Relaxed structures: In2Se3-tet on MoS2

In the stack, the two sheets are strained by up to about 3% to share a cell.

The stack (In8Mo7S14Se12), relaxed in r2SCAN+rVV10:
41
Lattice="8.2336 0 0 -4.1168 7.1305 0 0 0 27.289" pbc="T T F"
S 3.528 0.676 6.976
S 0.584 1.698 6.979
S 5.885 2.713 6.977
S 2.941 3.74 6.972
S 0 4.754 6.982
S -2.939 5.776 6.98
S 2.356 6.791 6.981
Mo 2.352 2.039 8.547
Mo 4.708 4.074 8.549
Mo 0.001 0.001 8.562
Mo 5.292 1.016 8.554
Mo -0.588 3.056 8.559
Mo 1.766 5.095 8.556
Mo -1.176 6.112 8.558
S 3.522 0.686 10.125
S 0.592 1.704 10.135
S 5.875 2.71 10.129
S 2.949 3.734 10.117
S 0.002 4.755 10.139
S -2.939 5.769 10.137
S 2.353 6.791 10.14
Se 0.307 0.168 13.581
Se 4.434 0.167 13.587
Se -1.748 3.741 13.584
Se 2.358 3.733 13.6
In 0.303 2.543 14.784
In 4.427 2.546 14.78
In -1.751 6.113 14.781
In 2.368 6.113 14.786
Se 0.307 2.545 17.303
Se 4.427 2.547 17.3
Se -1.748 6.113 17.301
Se 2.37 6.112 17.305
In 2.368 1.357 18.968
In 6.487 1.358 18.968
In 0.31 4.923 18.968
In 4.427 4.924 18.968
Se 0.311 0.17 20.248
Se 4.427 0.17 20.246
Se -1.748 3.736 20.246
Se 2.369 3.735 20.247
